Relaxed structures: P42/mnm TaO2(100) on Cmc21 Si2N2O(010)

6 cells of TaO2(100) on 2 of Si2N2O(010), with [013] along [001]; the film is strained by +3.6% and −1.9% in the plane and −1.3% along its normal. The learned potential PET-MAD placed the film on the substrate, for up to three pairs of terminations. DFT then relaxed up to 6 Å on each side of the interface, with the rest of the substrate held and the rest of the film rigid, and the same atoms of each slab alone.

The interface (56 N, 88 O, 56 Si and 30 Ta atoms), relaxed in r2SCAN+rVV10:
230
Lattice="-9.6977 0 0 -4.8488 -8.8743 0 0 0 44.8" pbc="T T F"
N -11.4 -6.299 7.025
N -6.551 -6.299 7.025
O -9.278 -4.438 7.01
O -4.429 -4.438 7.01
N -6.549 -2.571 7.02
N -1.7 -2.571 7.02
Si -9.896 -5.891 7.381
Si -5.048 -5.891 7.381
Si -9.896 -2.983 7.38
Si -5.047 -2.983 7.38
O -7.172 0.001 7.918
O -2.323 0.001 7.918
Si -12.106 -7.269 8.189
Si -7.257 -7.269 8.189
Si -7.256 -1.605 8.187
Si -2.407 -1.605 8.187
N -8.926 -6.816 8.405
N -4.077 -6.816 8.405
N -8.926 -2.057 8.403
N -4.077 -2.057 8.403
N -11.377 -6.979 9.772
N -6.528 -6.979 9.772
N -6.528 -1.897 9.772
N -1.679 -1.897 9.772
Si -9.7 -7.303 9.901
Si -4.851 -7.303 9.901
Si -9.699 -1.571 9.898
Si -4.85 -1.571 9.898
O -9.392 0 10.142
O -4.543 0 10.142
O -11.881 -4.438 10.643
O -7.032 -4.438 10.643
Si -12.12 -6.017 10.986
Si -7.271 -6.017 10.986
Si -7.271 -2.859 10.986
Si -2.422 -2.859 10.986
N -8.947 -6.378 11.143
N -4.098 -6.378 11.143
N -8.947 -2.494 11.143
N -4.098 -2.494 11.143
N -11.373 -6.367 12.503
N -6.524 -6.367 12.503
N -6.524 -2.507 12.503
N -1.675 -2.507 12.503
Si -9.699 -6.005 12.651
Si -4.85 -6.005 12.651
Si -9.699 -2.869 12.651
Si -4.85 -2.869 12.651
O -9.443 -4.437 12.991
O -4.594 -4.437 12.991
O -7.019 0 13.395
O -2.17 0 13.395
Si -12.123 -7.306 13.736
Si -7.274 -7.306 13.736
Si -7.274 -1.568 13.736
Si -2.425 -1.568 13.736
N -8.948 -6.944 13.883
N -4.1 -6.944 13.883
N -8.948 -1.93 13.883
N -4.1 -1.93 13.883
N -11.373 -6.944 15.248
N -6.524 -6.944 15.248
N -6.524 -1.93 15.248
N -1.675 -1.93 15.248
Si -9.699 -7.306 15.396
Si -4.85 -7.306 15.396
Si -9.699 -1.568 15.396
Si -4.85 -1.568 15.396
O -9.443 0 15.736
O -4.594 0 15.736
O -11.867 -4.437 16.14
O -7.019 -4.437 16.14
Si -12.123 -6.005 16.48
Si -7.274 -6.005 16.48
Si -7.274 -2.869 16.48
Si -2.425 -2.869 16.48
N -8.948 -6.367 16.628
N -4.1 -6.367 16.628
N -8.949 -2.507 16.628
N -4.1 -2.507 16.628
N -11.373 -6.367 17.993
N -6.524 -6.367 17.993
N -6.524 -2.507 17.993
N -1.675 -2.507 17.993
Si -9.699 -6.005 18.14
Si -4.85 -6.005 18.14
Si -9.699 -2.869 18.14
Si -4.85 -2.869 18.14
O -9.443 -4.437 18.481
O -4.594 -4.437 18.481
O -7.019 0 18.884
O -2.17 0 18.884
Si -12.123 -7.306 19.225
Si -7.274 -7.306 19.225
Si -7.274 -1.568 19.225
Si -2.425 -1.568 19.225
N -8.948 -6.944 19.372
N -4.1 -6.944 19.372
N -8.948 -1.93 19.372
N -4.1 -1.93 19.372
N -11.377 -6.932 20.737
N -6.513 -6.908 20.718
N -1.681 -1.958 20.73
N -6.518 -1.948 20.734
Si -9.711 -7.29 20.878
Si -4.848 -7.332 20.892
Si -9.715 -1.592 20.876
Si -4.849 -1.541 20.886
O -9.472 -8.848 21.194
O -9.491 -0.03 21.2
O -12.049 -4.452 21.531
O -7.106 -4.426 21.75
Si -2.465 -2.887 21.944
Si -12.148 -6.013 21.966
Si -7.285 -6.022 21.968
Si -7.281 -2.828 21.998
N -8.95 -6.404 22.146
N -8.957 -2.498 22.123
N -4.066 -6.54 22.203
N -4.072 -2.339 22.189
O -5.006 -4.423 23.299
N -6.522 -6.611 23.427
N -1.664 -2.647 23.448
N -11.35 -6.277 23.483
N -6.527 -2.249 23.488
Si -4.926 -5.977 23.616
Si -9.696 -2.92 23.624
Si -4.922 -2.864 23.617
Si -9.684 -6.006 23.666
O -9.325 -4.46 23.988
O -12.528 -8.604 24.052
O -2.788 -0.297 24.058
Si -7.4 -7.629 24.451
Si -7.449 -1.265 24.541
Si -2.556 -1.811 24.647
Si -12.304 -7.088 24.657
N -8.919 -6.93 24.924
N -8.962 -1.997 24.855
N -4.027 -6.2 25.075
N -4.016 -2.662 25.065
O -5.966 -4.683 25.679
O -6.705 -7.632 25.962
O -11.442 -7.303 26.014
O -11.835 -4.354 26.027
O -1.571 -1.628 25.951
O -7.024 -1.134 26.139
Ta -4.113 -4.393 26.436
Ta -9.118 -1.568 26.791
Ta -8.678 -7.233 26.889
Ta -6.404 -5.927 27.007
Ta -11.298 -3.128 27.291
Ta -11.46 -8.484 27.503
O -13.377 -8.692 27.764
O -8.159 -5.531 27.887
O -3.4 -2.696 27.913
O -8.108 -8.71 28.03
O -5.541 -4.128 27.973
O -3.311 -5.556 28.067
O -8.132 -2.72 28.114
O -10.211 -7.103 28.202
O -0.816 -1.295 28.212
O -5.727 -7.06 28.419
O -5.716 -1.069 28.442
O -10.424 -4.295 28.489
Ta -6.369 -2.929 29.249
Ta -6.438 -8.832 29.348
Ta -13.552 -7.248 29.258
Ta -11.365 -5.949 29.326
Ta -3.861 -1.357 29.319
Ta -8.634 -4.276 29.424
O -6.902 -4.511 30.44
O -4.591 -2.997 30.418
O -9.479 -0.071 30.429
O -11.923 -7.521 30.534
O -9.414 -5.951 30.455
O -2.216 -1.558 30.514
O -4.568 -5.985 30.739
O -11.869 -4.546 30.741
O -9.444 -3.025 30.709
O -7.004 -1.582 30.741
O -4.593 -0.066 30.701
O -6.995 -7.489 30.753
Ta -11.187 -8.771 31.775
Ta -8.763 -7.291 31.775
Ta -6.338 -5.812 31.775
Ta -3.914 -4.333 31.775
Ta -11.187 -2.854 31.775
Ta -8.763 -1.375 31.775
O -12.954 -8.579 32.856
O -10.53 -7.1 32.856
O -8.106 -5.621 32.856
O -5.681 -4.142 32.856
O -3.257 -2.663 32.856
O -0.832 -1.184 32.856
O -8.132 -8.54 33.22
O -5.708 -7.061 33.22
O -3.283 -5.582 33.22
O -10.556 -4.103 33.22
O -8.132 -2.624 33.22
O -5.708 -1.145 33.22
Ta -6.333 -8.792 34.207
Ta -13.606 -7.313 34.207
Ta -11.182 -5.834 34.207
Ta -8.758 -4.355 34.207
Ta -6.333 -2.876 34.207
Ta -3.909 -1.397 34.207
O -11.82 -7.539 35.299
O -9.396 -6.06 35.299
O -6.971 -4.581 35.299
O -4.547 -3.102 35.299
O -2.122 -1.623 35.299
O -9.396 -0.143 35.299
O -6.909 -7.669 35.822
O -4.485 -6.19 35.822
O -11.758 -4.711 35.822
O -9.334 -3.232 35.822
O -6.909 -1.752 35.822
O -4.485 -0.273 35.822
Ta -11.185 -8.803 36.57
Ta -8.76 -7.324 36.57
Ta -6.336 -5.845 36.57
Ta -3.912 -4.365 36.57
Ta -11.185 -2.886 36.57
Ta -8.76 -1.407 36.57
O -10.176 -7.744 37.835
O -7.752 -6.265 37.835
O -5.327 -4.786 37.835
O -2.903 -3.307 37.835
O -10.176 -1.828 37.835
O -7.752 -0.349 37.835

The strained slab of P42/mnm TaO2(100) alone (60 O and 30 Ta atoms), relaxed in r2SCAN+rVV10:
90
Lattice="-9.6977 0 0 -4.8488 -8.8743 0 0 0 25.6" pbc="T T F"
O -9.796 -8.072 6.674
O -2.657 -3.708 6.7
O -7.276 -7.019 6.882
O -4.752 -5.457 6.926
O -9.581 -2.655 6.95
O -7.147 -1.174 6.954
Ta -6.277 -5.854 7.936
Ta -11.06 -8.639 7.989
Ta -11.253 -2.863 7.998
Ta -8.622 -1.497 8.057
Ta -8.79 -7.315 8.174
Ta -3.838 -4.226 8.195
O -12.982 -8.476 8.743
O -10.673 -6.88 8.839
O -8.083 -5.443 8.803
O -5.784 -4.01 8.788
O -0.782 -1.051 8.75
O -3.229 -2.345 8.859
O -5.654 -7.031 9.254
O -10.513 -4.074 9.287
O -5.656 -1.085 9.294
O -8.028 -8.555 9.373
O -3.238 -5.563 9.378
O -8.052 -2.653 9.411
Ta -6.173 -8.727 10.396
Ta -13.627 -7.365 10.389
Ta -11.056 -5.74 10.44
Ta -8.79 -4.402 10.421
Ta -6.176 -2.803 10.4
Ta -3.962 -1.405 10.456
O -11.775 -7.533 11.375
O -6.931 -4.56 11.379
O -2.07 -1.604 11.373
O -9.295 -0.188 11.416
O -9.325 -6.086 11.458
O -4.471 -3.118 11.469
O -6.91 -7.516 11.79
O -4.509 -6.055 11.789
O -11.803 -4.562 11.8
O -9.332 -3.094 11.804
O -6.932 -1.636 11.806
O -4.473 -0.089 11.803
Ta -11.117 -8.789 12.846
Ta -8.692 -7.309 12.846
Ta -6.268 -5.83 12.846
Ta -3.843 -4.351 12.846
Ta -11.117 -2.872 12.846
Ta -8.692 -1.393 12.846
O -12.884 -8.598 13.927
O -10.459 -7.119 13.927
O -8.035 -5.639 13.927
O -5.611 -4.16 13.927
O -3.186 -2.681 13.927
O -0.762 -1.202 13.927
O -8.062 -8.558 14.291
O -5.637 -7.079 14.291
O -3.213 -5.6 14.291
O -10.486 -4.121 14.291
O -8.062 -2.642 14.291
O -5.637 -1.163 14.291
Ta -6.263 -8.81 15.278
Ta -13.536 -7.331 15.278
Ta -11.111 -5.852 15.278
Ta -8.687 -4.373 15.278
Ta -6.263 -2.894 15.278
Ta -3.838 -1.415 15.278
O -11.749 -7.557 16.37
O -9.325 -6.078 16.37
O -6.901 -4.599 16.37
O -4.476 -3.12 16.37
O -2.052 -1.641 16.37
O -9.325 -0.162 16.37
O -6.838 -7.687 16.893
O -4.414 -6.208 16.893
O -11.687 -4.729 16.893
O -9.263 -3.25 16.893
O -6.838 -1.77 16.893
O -4.414 -0.291 16.893
Ta -11.114 -8.821 17.641
Ta -8.69 -7.342 17.641
Ta -6.265 -5.863 17.641
Ta -3.841 -4.384 17.641
Ta -11.114 -2.905 17.641
Ta -8.69 -1.425 17.641
O -10.106 -7.762 18.906
O -7.681 -6.283 18.906
O -5.257 -4.804 18.906
O -2.832 -3.325 18.906
O -10.106 -1.846 18.906
O -7.681 -0.367 18.906

The interface (56 N, 88 O, 56 Si and 30 Ta atoms), relaxed in r2SCAN+rVV10:
230
Lattice="-9.6977 0 0 -4.8488 -8.8743 0 0 0 44.8" pbc="T T F"
O -11.606 -8.872 6.579
O -6.757 -8.872 6.579
N -8.96 -7.148 7.122
N -4.111 -7.148 7.122
N -8.959 -1.725 7.123
N -4.11 -1.725 7.123
Si -7.413 -1.339 7.249
Si -2.564 -1.339 7.249
Si -12.264 -7.533 7.253
Si -7.415 -7.533 7.253
N -11.347 -6.918 8.496
N -6.498 -6.918 8.496
N -6.497 -1.954 8.495
N -1.649 -1.954 8.495
Si -9.667 -7.328 8.63
Si -4.818 -7.328 8.63
Si -9.666 -1.543 8.631
Si -4.817 -1.543 8.631
O -14.429 -8.873 9.191
O -9.58 -8.873 9.191
O -11.83 -4.436 9.383
O -6.981 -4.436 9.383
Si -12.13 -5.982 9.736
Si -7.281 -5.982 9.736
Si -7.281 -2.89 9.737
Si -2.433 -2.89 9.737
N -8.947 -6.341 9.864
N -4.098 -6.341 9.864
N -8.948 -2.53 9.865
N -4.099 -2.53 9.865
N -11.372 -6.362 11.234
N -6.524 -6.362 11.234
N -6.523 -2.512 11.233
N -1.674 -2.512 11.233
Si -9.698 -6.002 11.378
Si -4.849 -6.002 11.378
Si -9.698 -2.872 11.379
Si -4.849 -2.872 11.379
O -9.451 -4.437 11.735
O -4.603 -4.437 11.735
O -7.019 0 12.119
O -2.17 0 12.119
Si -12.123 -7.306 12.46
Si -7.274 -7.306 12.46
Si -7.274 -1.568 12.46
Si -2.425 -1.568 12.46
N -8.948 -6.944 12.607
N -4.1 -6.944 12.607
N -8.948 -1.93 12.607
N -4.1 -1.93 12.607
N -11.373 -6.944 13.972
N -6.524 -6.944 13.972
N -6.524 -1.93 13.972
N -1.675 -1.93 13.972
Si -9.699 -7.306 14.12
Si -4.85 -7.306 14.12
Si -9.699 -1.568 14.12
Si -4.85 -1.568 14.12
O -9.443 0 14.46
O -4.594 0 14.46
O -11.867 -4.437 14.864
O -7.019 -4.437 14.864
Si -12.123 -6.005 15.204
Si -7.274 -6.005 15.204
Si -7.274 -2.869 15.204
Si -2.425 -2.869 15.204
N -8.948 -6.367 15.352
N -4.1 -6.367 15.352
N -8.949 -2.507 15.352
N -4.1 -2.507 15.352
N -11.373 -6.367 16.717
N -6.524 -6.367 16.717
N -6.524 -2.507 16.717
N -1.675 -2.507 16.717
Si -9.699 -6.005 16.865
Si -4.85 -6.005 16.865
Si -9.699 -2.869 16.865
Si -4.85 -2.869 16.865
O -9.443 -4.437 17.205
O -4.594 -4.437 17.205
O -7.019 0 17.609
O -2.17 0 17.609
Si -12.123 -7.306 17.949
Si -7.274 -7.306 17.949
Si -7.274 -1.568 17.949
Si -2.425 -1.568 17.949
N -8.948 -6.944 18.097
N -4.1 -6.944 18.097
N -8.948 -1.93 18.097
N -4.1 -1.93 18.097
N -11.373 -6.944 19.462
N -6.524 -6.944 19.462
N -6.524 -1.93 19.462
N -1.675 -1.93 19.462
Si -9.699 -7.306 19.609
Si -4.85 -7.306 19.609
Si -9.699 -1.568 19.609
Si -4.85 -1.568 19.609
O -9.445 0.001 19.947
O -4.592 0.001 19.955
O -11.879 -4.443 20.323
O -6.983 -4.433 20.428
Si -12.14 -6.004 20.687
Si -7.264 -6.011 20.719
Si -7.253 -2.851 20.73
Si -2.418 -2.878 20.682
N -8.944 -6.362 20.821
N -4.119 -6.36 20.846
N -8.93 -2.505 20.835
N -4.09 -2.507 20.832
N -11.392 -6.353 22.199
N -1.64 -2.522 22.176
N -6.542 -6.395 22.253
Si -9.724 -5.987 22.297
Si -9.661 -2.889 22.346
Si -4.849 -2.859 22.334
N -6.502 -2.464 22.253
Si -4.878 -5.981 22.356
O -9.431 -4.458 22.66
O -4.601 -4.418 22.679
O -12.081 -8.854 22.924
O -2.185 -0.048 23.18
Si -12.177 -7.299 23.436
Si -7.255 -7.339 23.528
N -8.944 -6.924 23.539
Si -2.362 -1.643 23.451
Si -7.275 -1.509 23.497
N -4.132 -6.872 23.604
N -8.882 -2.086 23.626
N -4.062 -1.93 23.556
Si -9.946 -7.459 24.74
N -1.659 -2.235 24.897
Si -4.888 -7.463 24.986
N -11.476 -7.101 24.953
N -6.441 -1.521 25.034
Si -4.777 -1.487 25.001
N -6.551 -7.056 25.057
Si -9.662 -1.785 25.152
O -9.46 -0.161 25.211
O -9.223 -8.729 25.436
O -3.398 -4.748 26.106
O -4.094 -2.166 26.349
O -10.292 -4.351 26.467
Ta -2.232 -3.327 26.486
O -4.599 -7.025 26.555
O -7.346 -3.445 26.623
O -2.345 -0.315 26.714
Ta -6.548 -7.527 27.151
Ta -6.565 -1.653 27.179
Ta -9.037 -3.197 27.327
Ta -4.139 -0.348 27.574
Ta -4.114 -5.518 27.813
O -8.32 -7.255 28.021
O -10.83 -2.391 27.986
O -6.056 -5.727 28.112
O -8.309 -1.373 28.106
O -10.886 -8.761 28.176
O -3.017 -3.983 28.363
O -5.788 -2.688 28.645
O -5.807 -8.505 28.7
O -13.13 -6.963 28.848
O -10.545 -6.083 28.901
O -8.332 -4.315 28.898
O -3.42 -1.323 28.991
Ta -6.312 -4.457 29.692
Ta -8.947 -0.083 29.689
Ta -11.439 -7.59 29.771
Ta -8.872 -5.976 29.753
Ta -4.115 -3.14 29.796
Ta -1.458 -1.453 29.763
O -9.575 -7.736 30.679
O -7.105 -6.245 30.711
O -2.191 -3.169 30.783
O -9.481 -1.828 30.766
O -7.135 -0.37 30.781
O -4.692 -4.766 30.915
O -2.256 -0.259 31.143
O -4.677 -7.716 31.197
O -11.944 -6.272 31.207
O -9.505 -4.839 31.211
O -7.085 -3.262 31.161
O -4.675 -1.819 31.223
Ta -6.444 -7.498 32.198
Ta -4.02 -6.019 32.198
Ta -11.293 -4.54 32.198
Ta -8.869 -3.061 32.198
Ta -6.444 -1.582 32.198
Ta -4.02 -0.102 32.198
O -10.636 -8.786 33.279
O -8.211 -7.307 33.279
O -5.787 -5.827 33.279
O -3.362 -4.348 33.279
O -10.636 -2.869 33.279
O -8.211 -1.39 33.279
O -5.813 -8.746 33.642
O -13.087 -7.267 33.642
O -10.662 -5.788 33.642
O -8.238 -4.309 33.642
O -5.813 -2.83 33.642
O -3.389 -1.351 33.642
Ta -11.288 -7.519 34.629
Ta -8.863 -6.04 34.629
Ta -6.439 -4.561 34.629
Ta -4.014 -3.082 34.629
Ta -1.59 -1.603 34.629
Ta -8.863 -0.124 34.629
O -9.501 -7.745 35.721
O -7.077 -6.266 35.721
O -4.653 -4.787 35.721
O -2.228 -3.308 35.721
O -9.501 -1.829 35.721
O -7.077 -0.35 35.721
O -4.59 -7.875 36.244
O -11.864 -6.396 36.244
O -9.439 -4.917 36.244
O -7.015 -3.438 36.244
O -4.59 -1.959 36.244
O -2.166 -0.48 36.244
Ta -6.442 -7.53 36.992
Ta -4.017 -6.051 36.992
Ta -11.29 -4.572 36.992
Ta -8.866 -3.093 36.992
Ta -6.442 -1.614 36.992
Ta -4.017 -0.135 36.992
O -7.857 -7.95 38.258
O -5.433 -6.471 38.258
O -3.009 -4.992 38.258
O -10.282 -3.513 38.258
O -7.857 -2.034 38.258
O -5.433 -0.555 38.258
